Relaxed structures from a DFT study of these cases:
- H2 adsorbed on bare Cu(100)
- the reaction H2 → H* + H* on bare Cu(100)

They can include metastable forms and reference structures, such as a clean host or a free molecule. Learned potentials proposed many of the starting structures, and made any amorphous part.

A slab (Cu64H2), relaxed in r2SCAN+rVV10 with the first 32 atoms held:
66
Lattice="10.07 0 0 0 10.07 0 0 0 20" pbc="T T F"
Cu 1.259 1.259 6
Cu 3.776 1.259 6
Cu 6.294 1.259 6
Cu 8.811 1.259 6
Cu 1.259 3.776 6
Cu 3.776 3.776 6
Cu 6.294 3.776 6
Cu 8.811 3.776 6
Cu 1.259 6.294 6
Cu 3.776 6.294 6
Cu 6.294 6.294 6
Cu 8.811 6.294 6
Cu 1.259 8.811 6
Cu 3.776 8.811 6
Cu 6.294 8.811 6
Cu 8.811 8.811 6
Cu 0 0 7.78
Cu 2.518 0 7.78
Cu 5.035 0 7.78
Cu 7.552 0 7.78
Cu 0 2.518 7.78
Cu 2.518 2.518 7.78
Cu 5.035 2.518 7.78
Cu 7.552 2.518 7.78
Cu 0 5.035 7.78
Cu 2.518 5.035 7.78
Cu 5.035 5.035 7.78
Cu 7.552 5.035 7.78
Cu 0 7.552 7.78
Cu 2.518 7.552 7.78
Cu 5.035 7.552 7.78
Cu 7.552 7.552 7.78
Cu 1.259 1.258 9.577
Cu 3.776 1.258 9.577
Cu 6.293 1.258 9.577
Cu 8.812 1.259 9.576
Cu 1.259 3.776 9.577
Cu 3.776 3.776 9.577
Cu 6.295 3.777 9.58
Cu 8.81 3.777 9.58
Cu 1.259 6.294 9.577
Cu 3.776 6.294 9.577
Cu 6.295 6.293 9.58
Cu 8.81 6.293 9.58
Cu 1.259 8.811 9.577
Cu 3.776 8.812 9.577
Cu 6.293 8.812 9.577
Cu 8.812 8.812 9.576
Cu 0 0 11.313
Cu 2.517 0 11.314
Cu 5.035 0 11.313
Cu 7.553 0 11.313
Cu 0 2.517 11.312
Cu 2.517 2.517 11.313
Cu 5.035 2.518 11.313
Cu 7.552 2.514 11.311
Cu 0.003 5.035 11.311
Cu 2.518 5.035 11.313
Cu 5.032 5.035 11.311
Cu 7.552 5.035 11.324
Cu 0 7.553 11.312
Cu 2.517 7.552 11.313
Cu 5.035 7.552 11.313
Cu 7.552 7.556 11.311
H 7.104 4.801 13.988
H 7.63 5.044 14.458

A slab (Cu64H2), relaxed in r2SCAN+rVV10 with the first 32 atoms held:
66
Lattice="10.07 0 0 0 10.07 0 0 0 20" pbc="T T F"
Cu 1.259 1.259 6
Cu 3.776 1.259 6
Cu 6.294 1.259 6
Cu 8.811 1.259 6
Cu 1.259 3.776 6
Cu 3.776 3.776 6
Cu 6.294 3.776 6
Cu 8.811 3.776 6
Cu 1.259 6.294 6
Cu 3.776 6.294 6
Cu 6.294 6.294 6
Cu 8.811 6.294 6
Cu 1.259 8.811 6
Cu 3.776 8.811 6
Cu 6.294 8.811 6
Cu 8.811 8.811 6
Cu 0 0 7.78
Cu 2.518 0 7.78
Cu 5.035 0 7.78
Cu 7.552 0 7.78
Cu 0 2.518 7.78
Cu 2.518 2.518 7.78
Cu 5.035 2.518 7.78
Cu 7.552 2.518 7.78
Cu 0 5.035 7.78
Cu 2.518 5.035 7.78
Cu 5.035 5.035 7.78
Cu 7.552 5.035 7.78
Cu 0 7.552 7.78
Cu 2.518 7.552 7.78
Cu 5.035 7.552 7.78
Cu 7.552 7.552 7.78
Cu 1.256 1.257 9.575
Cu 3.774 1.259 9.571
Cu 6.297 1.259 9.57
Cu 8.813 1.257 9.576
Cu 1.26 3.774 9.571
Cu 3.787 3.787 9.593
Cu 6.281 3.789 9.595
Cu 8.811 3.773 9.57
Cu 1.259 6.298 9.57
Cu 3.788 6.281 9.595
Cu 6.283 6.283 9.593
Cu 8.81 6.296 9.571
Cu 1.257 8.813 9.576
Cu 3.772 8.811 9.57
Cu 6.296 8.81 9.571
Cu 8.813 8.813 9.575
Cu 0 0 11.315
Cu 2.52 0 11.31
Cu 5.035 0 11.308
Cu 7.549 0 11.31
Cu 0 2.52 11.31
Cu 2.517 2.517 11.304
Cu 5.037 2.49 11.305
Cu 7.552 2.518 11.306
Cu 0 5.035 11.308
Cu 2.49 5.037 11.304
Cu 7.58 5.032 11.304
Cu 0 7.55 11.31
Cu 2.518 7.552 11.306
Cu 5.033 7.579 11.304
Cu 7.552 7.553 11.304
Cu 5.035 5.035 11.425
H 5.31 4.754 13.196
H 4.758 5.315 13.196

A slab (Cu64H2), relaxed in r2SCAN+rVV10 with the first 32 atoms held:
66
Lattice="10.07 0 0 0 10.07 0 0 0 20" pbc="T T F"
Cu 1.259 1.259 6
Cu 3.776 1.259 6
Cu 6.294 1.259 6
Cu 8.811 1.259 6
Cu 1.259 3.776 6
Cu 3.776 3.776 6
Cu 6.294 3.776 6
Cu 8.811 3.776 6
Cu 1.259 6.294 6
Cu 3.776 6.294 6
Cu 6.294 6.294 6
Cu 8.811 6.294 6
Cu 1.259 8.811 6
Cu 3.776 8.811 6
Cu 6.294 8.811 6
Cu 8.811 8.811 6
Cu 0 0 7.78
Cu 2.518 0 7.78
Cu 5.035 0 7.78
Cu 7.552 0 7.78
Cu 0 2.518 7.78
Cu 2.518 2.518 7.78
Cu 5.035 2.518 7.78
Cu 7.552 2.518 7.78
Cu 0 5.035 7.78
Cu 2.518 5.035 7.78
Cu 5.035 5.035 7.78
Cu 7.552 5.035 7.78
Cu 0 7.552 7.78
Cu 2.518 7.552 7.78
Cu 5.035 7.552 7.78
Cu 7.552 7.552 7.78
Cu 1.259 1.259 9.577
Cu 3.778 1.257 9.58
Cu 6.292 1.258 9.581
Cu 8.811 1.259 9.577
Cu 1.259 3.776 9.578
Cu 3.776 3.776 9.577
Cu 6.295 3.777 9.577
Cu 8.812 3.776 9.578
Cu 1.258 6.293 9.577
Cu 3.776 6.293 9.577
Cu 6.295 6.294 9.577
Cu 8.812 6.293 9.578
Cu 1.258 8.811 9.577
Cu 3.777 8.812 9.578
Cu 6.292 8.813 9.58
Cu 8.811 8.811 9.576
Cu 0 0 11.314
Cu 2.515 0 11.312
Cu 5.036 0.001 11.324
Cu 7.556 0.001 11.313
Cu 0 2.517 11.313
Cu 2.518 2.517 11.313
Cu 5.036 2.522 11.312
Cu 7.552 2.518 11.314
Cu 0.001 5.035 11.315
Cu 2.519 5.034 11.314
Cu 5.036 5.035 11.313
Cu 7.553 5.035 11.314
Cu 2.516 7.55 11.31
Cu 5.035 7.55 11.309
Cu 7.553 7.554 11.313
Cu 10.069 7.553 11.314
H 5.19 9.522 14.035
H 4.788 9.961 14.484

A slab (Cu64H2), relaxed in r2SCAN+rVV10 with the first 32 atoms held:
66
Lattice="10.07 0 0 0 10.07 0 0 0 20" pbc="T T F"
Cu 1.259 1.259 6
Cu 3.776 1.259 6
Cu 6.294 1.259 6
Cu 8.811 1.259 6
Cu 1.259 3.776 6
Cu 3.776 3.776 6
Cu 6.294 3.776 6
Cu 8.811 3.776 6
Cu 1.259 6.294 6
Cu 3.776 6.294 6
Cu 6.294 6.294 6
Cu 8.811 6.294 6
Cu 1.259 8.811 6
Cu 3.776 8.811 6
Cu 6.294 8.811 6
Cu 8.811 8.811 6
Cu 0 0 7.78
Cu 2.518 0 7.78
Cu 5.035 0 7.78
Cu 7.552 0 7.78
Cu 0 2.518 7.78
Cu 2.518 2.518 7.78
Cu 5.035 2.518 7.78
Cu 7.552 2.518 7.78
Cu 0 5.035 7.78
Cu 2.518 5.035 7.78
Cu 5.035 5.035 7.78
Cu 7.552 5.035 7.78
Cu 0 7.552 7.78
Cu 2.518 7.552 7.78
Cu 5.035 7.552 7.78
Cu 7.552 7.552 7.78
Cu 1.257 1.257 9.575
Cu 3.774 1.259 9.572
Cu 6.297 1.259 9.571
Cu 8.812 1.257 9.576
Cu 1.259 3.774 9.571
Cu 3.787 3.787 9.593
Cu 6.281 3.788 9.595
Cu 8.812 3.773 9.57
Cu 1.259 6.298 9.57
Cu 3.788 6.282 9.594
Cu 6.283 6.283 9.594
Cu 8.81 6.296 9.571
Cu 1.256 8.814 9.576
Cu 3.773 8.81 9.571
Cu 6.296 8.81 9.572
Cu 8.812 8.813 9.575
Cu 0 0 11.315
Cu 2.52 0 11.31
Cu 5.035 -0.001 11.307
Cu 7.55 0 11.31
Cu 0 2.52 11.31
Cu 2.518 2.517 11.305
Cu 5.036 2.493 11.307
Cu 7.552 2.518 11.306
Cu 0 5.036 11.308
Cu 2.488 5.036 11.303
Cu 7.582 5.033 11.303
Cu 0 7.55 11.31
Cu 2.518 7.552 11.307
Cu 5.033 7.577 11.307
Cu 7.551 7.553 11.305
Cu 5.034 5.036 11.422
H 5.201 4.681 13.199
H 4.871 5.394 13.2

A slab (Cu64H2), relaxed in r2SCAN+rVV10 with the first 32 atoms held:
66
Lattice="10.07 0 0 0 10.07 0 0 0 20" pbc="T T F"
Cu 1.259 1.259 6
Cu 3.776 1.259 6
Cu 6.294 1.259 6
Cu 8.811 1.259 6
Cu 1.259 3.776 6
Cu 3.776 3.776 6
Cu 6.294 3.776 6
Cu 8.811 3.776 6
Cu 1.259 6.294 6
Cu 3.776 6.294 6
Cu 6.294 6.294 6
Cu 8.811 6.294 6
Cu 1.259 8.811 6
Cu 3.776 8.811 6
Cu 6.294 8.811 6
Cu 8.811 8.811 6
Cu 0 0 7.78
Cu 2.518 0 7.78
Cu 5.035 0 7.78
Cu 7.552 0 7.78
Cu 0 2.518 7.78
Cu 2.518 2.518 7.78
Cu 5.035 2.518 7.78
Cu 7.552 2.518 7.78
Cu 0 5.035 7.78
Cu 2.518 5.035 7.78
Cu 5.035 5.035 7.78
Cu 7.552 5.035 7.78
Cu 0 7.552 7.78
Cu 2.518 7.552 7.78
Cu 5.035 7.552 7.78
Cu 7.552 7.552 7.78
Cu 1.261 1.257 9.576
Cu 3.774 1.257 9.576
Cu 6.29 1.259 9.57
Cu 8.815 1.259 9.57
Cu 1.258 3.774 9.571
Cu 3.777 3.774 9.572
Cu 6.305 3.788 9.594
Cu 8.8 3.788 9.594
Cu 1.258 6.296 9.571
Cu 3.777 6.296 9.572
Cu 6.305 6.282 9.594
Cu 8.8 6.282 9.594
Cu 1.261 8.813 9.575
Cu 3.774 8.813 9.576
Cu 6.29 8.811 9.57
Cu 8.815 8.811 9.57
Cu 2.517 0 11.315
Cu 5.038 0 11.31
Cu 7.553 0 11.307
Cu 10.067 0 11.309
Cu 0 2.518 11.305
Cu 2.518 2.52 11.31
Cu 5.035 2.518 11.305
Cu 7.553 2.487 11.302
Cu 0.023 5.035 11.307
Cu 2.517 5.035 11.309
Cu 5.011 5.035 11.308
Cu 2.518 7.55 11.31
Cu 0 7.552 11.305
Cu 5.035 7.552 11.305
Cu 7.553 7.584 11.302
Cu 7.552 5.035 11.424
H 7.161 5.041 13.189
H 7.95 5.028 13.187

A slab (Cu64H2), relaxed in r2SCAN+rVV10 with the first 32 atoms held:
66
Lattice="10.07 0 0 0 10.07 0 0 0 20" pbc="T T F"
Cu 1.259 1.259 6
Cu 3.776 1.259 6
Cu 6.294 1.259 6
Cu 8.811 1.259 6
Cu 1.259 3.776 6
Cu 3.776 3.776 6
Cu 6.294 3.776 6
Cu 8.811 3.776 6
Cu 1.259 6.294 6
Cu 3.776 6.294 6
Cu 6.294 6.294 6
Cu 8.811 6.294 6
Cu 1.259 8.811 6
Cu 3.776 8.811 6
Cu 6.294 8.811 6
Cu 8.811 8.811 6
Cu 0 0 7.78
Cu 2.518 0 7.78
Cu 5.035 0 7.78
Cu 7.552 0 7.78
Cu 0 2.518 7.78
Cu 2.518 2.518 7.78
Cu 5.035 2.518 7.78
Cu 7.552 2.518 7.78
Cu 0 5.035 7.78
Cu 2.518 5.035 7.78
Cu 5.035 5.035 7.78
Cu 7.552 5.035 7.78
Cu 0 7.552 7.78
Cu 2.518 7.552 7.78
Cu 5.035 7.552 7.78
Cu 7.552 7.552 7.78
Cu 1.258 1.259 9.576
Cu 3.776 1.258 9.577
Cu 6.294 1.259 9.577
Cu 8.811 1.258 9.577
Cu 1.259 3.777 9.577
Cu 3.776 3.776 9.578
Cu 6.293 3.777 9.579
Cu 8.812 3.776 9.577
Cu 1.259 6.295 9.577
Cu 3.776 6.293 9.579
Cu 6.294 6.294 9.579
Cu 8.812 6.294 9.577
Cu 1.258 8.812 9.577
Cu 3.776 8.811 9.577
Cu 6.294 8.812 9.577
Cu 8.811 8.811 9.577
Cu 0 0 11.314
Cu 2.517 0.001 11.313
Cu 5.035 0 11.313
Cu 7.553 0 11.313
Cu 0 2.517 11.313
Cu 2.516 2.516 11.312
Cu 5.035 2.516 11.312
Cu 7.553 2.517 11.312
Cu 0.001 5.035 11.313
Cu 2.516 5.034 11.313
Cu 5.036 5.035 11.315
Cu 7.555 5.035 11.312
Cu 0 7.553 11.313
Cu 2.517 7.553 11.313
Cu 5.035 7.554 11.312
Cu 7.552 7.553 11.313
H 5.037 4.941 13.919
H 5.033 4.97 14.665

A slab (Cu64H2), relaxed in r2SCAN+rVV10 with the first 32 atoms held:
66
Lattice="10.07 0 0 0 10.07 0 0 0 20" pbc="T T F"
Cu 1.259 1.259 6
Cu 3.776 1.259 6
Cu 6.294 1.259 6
Cu 8.811 1.259 6
Cu 1.259 3.776 6
Cu 3.776 3.776 6
Cu 6.294 3.776 6
Cu 8.811 3.776 6
Cu 1.259 6.294 6
Cu 3.776 6.294 6
Cu 6.294 6.294 6
Cu 8.811 6.294 6
Cu 1.259 8.811 6
Cu 3.776 8.811 6
Cu 6.294 8.811 6
Cu 8.811 8.811 6
Cu 0 0 7.78
Cu 2.518 0 7.78
Cu 5.035 0 7.78
Cu 7.552 0 7.78
Cu 0 2.518 7.78
Cu 2.518 2.518 7.78
Cu 5.035 2.518 7.78
Cu 7.552 2.518 7.78
Cu 0 5.035 7.78
Cu 2.518 5.035 7.78
Cu 5.035 5.035 7.78
Cu 7.552 5.035 7.78
Cu 0 7.552 7.78
Cu 2.518 7.552 7.78
Cu 5.035 7.552 7.78
Cu 7.552 7.552 7.78
Cu 6.295 3.776 9.519
Cu 3.775 8.81 9.519
Cu 1.272 1.246 9.584
Cu 6.28 1.245 9.587
Cu 3.79 1.271 9.587
Cu 8.797 1.272 9.586
Cu 1.259 3.777 9.568
Cu 3.776 3.776 9.569
Cu 8.812 3.776 9.575
Cu 1.273 6.307 9.586
Cu 3.79 6.28 9.587
Cu 6.28 6.306 9.587
Cu 8.798 6.281 9.587
Cu 1.259 8.812 9.574
Cu 6.294 8.811 9.568
Cu 8.811 8.811 9.568
Cu 0.001 0 11.302
Cu 0 2.518 11.301
Cu 2.522 2.517 11.303
Cu 5.046 2.528 11.345
Cu 7.537 2.53 11.343
Cu 0.001 5.035 11.301
Cu 2.523 5.033 11.302
Cu 5.047 5.024 11.345
Cu 7.538 5.022 11.342
Cu 0.001 7.554 11.301
Cu 2.532 7.565 11.342
Cu 5.024 7.563 11.344
Cu 7.546 7.553 11.303
Cu 2.531 10.059 11.342
Cu 5.022 10.056 11.345
Cu 7.547 10.068 11.301
H 6.29 3.769 11.959
H 3.798 8.81 11.957
